Relaxed surfaces of Sc3B4S (R-3m)

Miller indices refer to the conventional cell with roughly a = 3.2 Å, c = 31.3 Å. A slab's termination, or an adsorbate's site, needn't be the most stable one. Unless it was free, the lattice is the bulk crystal's, which may come from another functional.

A (0001) slab (8 B, 2 S and 6 Sc atoms), relaxed in r2SCAN:
16
Lattice="3.2352 0 0 0 5.6035 0 0 0 25.2831" pbc="T T F"
S 0 0.002 7.515
Sc 1.618 0.866 9.166
Sc 0 3.812 9.216
B 1.618 2.788 10.818
B 0 0.008 10.939
B 0 1.858 10.875
B 1.618 4.672 10.88
Sc 1.618 0.934 12.642
Sc 0 3.736 12.642
B 0 1.86 14.344
B 0 0.009 14.408
B 1.618 2.799 14.403
B 1.618 4.683 14.465
Sc 1.618 1.002 16.117
Sc 0 3.659 16.067
S 0 1.866 17.768

A (0001) slab (4 B, 1 S and 3 Sc atoms), relaxed in r2SCAN with the first 3 atoms held:
8
Lattice="3.2352 0 0 -1.6176 2.8018 0 0 0 23.5418" pbc="T T F"
B 0 0 10.908
B 0 1.868 10.861
Sc 1.618 0.934 12.642
S 0 0 7.478
Sc 1.618 0.934 8.994
B 0 0 14.421
B 0 1.868 14.424
Sc 1.618 0.934 16.111

A (01-18) slab (20 B, 5 S and 15 Sc atoms), relaxed in r2SCAN:
40
Lattice="3.2352 0 0 0 12.7918 0 0 0 24.9487" pbc="T T F"
S 0 9.544 7.484
Sc 1.618 7.366 7.574
B 0 5.548 7.745
B 1.618 1.111 8.011
Sc 0 2.97 8.002
Sc 1.618 11.455 8.132
B 1.618 4.954 8.306
B 0 0.543 8.521
B 1.618 3.883 9.838
B 0 12.173 9.943
Sc 0 5.803 10.034
S 1.618 7.798 10.056
Sc 1.618 1.366 10.338
Sc 0 9.73 10.303
B 0 3.299 10.563
B 1.618 11.583 10.639
B 0 2.246 12.11
B 1.618 10.524 12.124
Sc 1.618 4.133 12.313
S 0 6.096 12.474
Sc 0 12.492 12.474
Sc 1.618 8.059 12.635
B 1.618 1.668 12.824
B 0 9.946 12.839
B 1.618 0.609 14.309
B 0 8.893 14.386
Sc 0 2.462 14.646
Sc 1.618 10.826 14.611
S 1.618 4.394 14.893
Sc 0 6.389 14.915
B 0 0.019 15.005
B 1.618 8.309 15.111
B 0 11.649 16.428
B 1.618 7.239 16.643
Sc 1.618 0.737 16.816
Sc 0 9.222 16.946
B 1.618 11.082 16.937
B 0 6.644 17.204
Sc 1.618 4.827 17.375
S 0 2.648 17.465

A (0 1 -1 11) slab (48 B, 12 S and 36 Sc atoms), relaxed in r2SCAN:
96
Lattice="6.4704 0 0 1.6176 14.6063 0 0 0 26.85" pbc="T T F"
S 6.47 11.673 7.069
Sc 1.558 13.259 8.061
Sc 4.912 13.259 8.06
B 3.236 1.009 8.322
B 6.47 1.009 8.32
Sc 1.617 2.787 8.556
Sc 4.853 2.804 8.562
B 1.617 0.353 8.721
B 4.853 0.362 8.742
B 1.616 5.326 8.688
B 4.853 5.331 8.688
Sc 3.237 7.134 8.78
Sc 6.468 7.14 8.768
S 1.635 9.198 9.042
S 4.835 9.199 9.039
B 3.233 4.664 9.162
B 6.472 4.664 9.161
Sc 6.47 11.037 9.76
Sc 3.236 11.003 9.914
B 3.235 13.488 9.864
B 6.47 13.561 9.962
B 3.233 3.382 10.515
B 6.473 3.381 10.516
B 1.61 12.849 10.517
B 4.86 12.847 10.516
Sc 3.239 0.83 10.644
Sc 6.466 0.828 10.645
Sc 1.617 5.247 10.987
Sc 4.854 5.241 10.983
B 1.617 2.698 11.146
B 4.853 2.695 11.143
S 3.236 7.193 11.304
S 6.469 7.202 11.292
Sc 1.62 9.066 11.812
Sc 4.85 9.069 11.814
B 1.61 11.559 11.779
B 4.86 11.562 11.782
B 3.237 10.878 12.4
B 6.468 10.888 12.404
B 1.617 1.407 12.511
B 4.853 1.415 12.517
Sc 3.232 13.443 12.463
Sc 6.473 13.45 12.48
Sc 3.235 3.246 12.986
Sc 6.47 3.245 12.991
B 3.233 0.721 13.127
B 6.472 0.719 13.131
S 1.617 5.162 13.427
S 4.854 5.158 13.423
B 3.238 9.598 13.723
B 6.468 9.601 13.719
Sc 3.236 7.073 13.864
Sc 6.471 7.074 13.859
B 1.618 8.904 14.333
B 4.853 8.912 14.339
Sc 1.615 11.475 14.37
Sc 4.856 11.483 14.387
B 1.62 14.037 14.446
B 4.851 14.047 14.45
Sc 1.62 1.251 15.036
Sc 4.85 1.253 15.038
B 3.228 13.364 15.068
B 6.478 13.367 15.071
S 3.234 3.126 15.545
S 6.472 3.118 15.558
B 1.617 7.625 15.706
B 4.854 7.621 15.704
Sc 1.617 5.079 15.867
Sc 4.854 5.072 15.863
Sc 3.231 9.49 16.206
Sc 6.474 9.491 16.205
B 3.238 6.937 16.335
B 6.468 6.939 16.334
B 3.228 12.079 16.334
B 6.478 12.077 16.333
B 1.618 11.364 16.888
Sc 4.852 13.923 16.936
B 4.853 11.437 16.986
Sc 1.618 13.889 17.09
B 3.237 5.656 17.688
B 6.468 5.655 17.689
S 1.635 1.12 17.811
S 4.835 1.122 17.808
Sc 3.234 3.185 18.07
Sc 6.472 3.179 18.082
B 1.617 9.957 18.108
B 4.853 9.966 18.129
B 1.617 4.989 18.162
B 4.854 4.993 18.162
Sc 1.617 7.516 18.288
Sc 4.854 7.532 18.294
B 3.235 9.311 18.528
B 6.471 9.31 18.53
Sc 3.176 11.667 18.79
Sc 6.53 11.667 18.789
S 1.618 13.253 19.781

A (01-15) slab (32 B, 8 S and 24 Sc atoms), relaxed in r2SCAN:
64
Lattice="3.2352 0 0 0 22.7696 0 0 0 25.121" pbc="T T F"
Sc 0 22.639 7.706
B 0 9.168 7.917
B 1.618 20.929 8.006
S 1.618 5.011 8.205
B 1.618 8.994 8.334
S 0 16.617 8.298
Sc 0 6.95 8.497
Sc 1.618 18.575 8.616
B 0 20.475 8.655
Sc 1.618 14.54 8.79
Sc 0 3.088 8.854
B 1.618 1.223 9.262
B 0 12.839 9.32
B 0 0.811 10.038
B 1.618 8.262 10.039
Sc 0 10.381 9.97
B 1.618 12.356 9.961
Sc 1.618 21.647 10.248
B 0 19.643 10.254
Sc 1.618 5.939 10.949
B 0 7.834 10.851
B 1.618 19.207 11.046
Sc 0 17.343 11.081
S 0 3.972 11.161
S 1.618 15.405 11.159
Sc 1.618 2.024 11.546
Sc 0 13.48 11.543
B 1.618 11.54 11.618
B 0 0.116 11.781
Sc 1.618 9.108 12.435
B 0 11.081 12.414
B 0 7.1 12.526
B 1.618 22.458 12.595
B 1.618 18.476 12.707
Sc 0 20.45 12.686
B 1.618 6.672 13.34
B 0 18.018 13.503
Sc 0 4.765 13.575
Sc 1.618 16.077 13.578
S 1.618 2.816 13.96
Sc 1.618 12.214 14.04
S 0 14.153 13.962
B 0 10.351 14.075
Sc 0 0.849 14.172
B 1.618 21.724 14.27
Sc 0 7.91 14.873
B 1.618 9.914 14.867
B 1.618 5.977 15.083
B 0 21.296 15.082
B 0 17.201 15.16
Sc 1.618 19.177 15.151
B 1.618 16.719 15.801
B 0 5.565 15.858
Sc 1.618 3.7 16.267
Sc 0 15.018 16.331
B 1.618 9.083 16.466
Sc 0 10.983 16.505
Sc 1.618 22.608 16.624
S 1.618 12.94 16.823
B 0 20.564 16.787
S 0 1.777 16.916
B 0 8.629 17.115
B 1.618 20.39 17.204
Sc 1.618 6.918 17.415
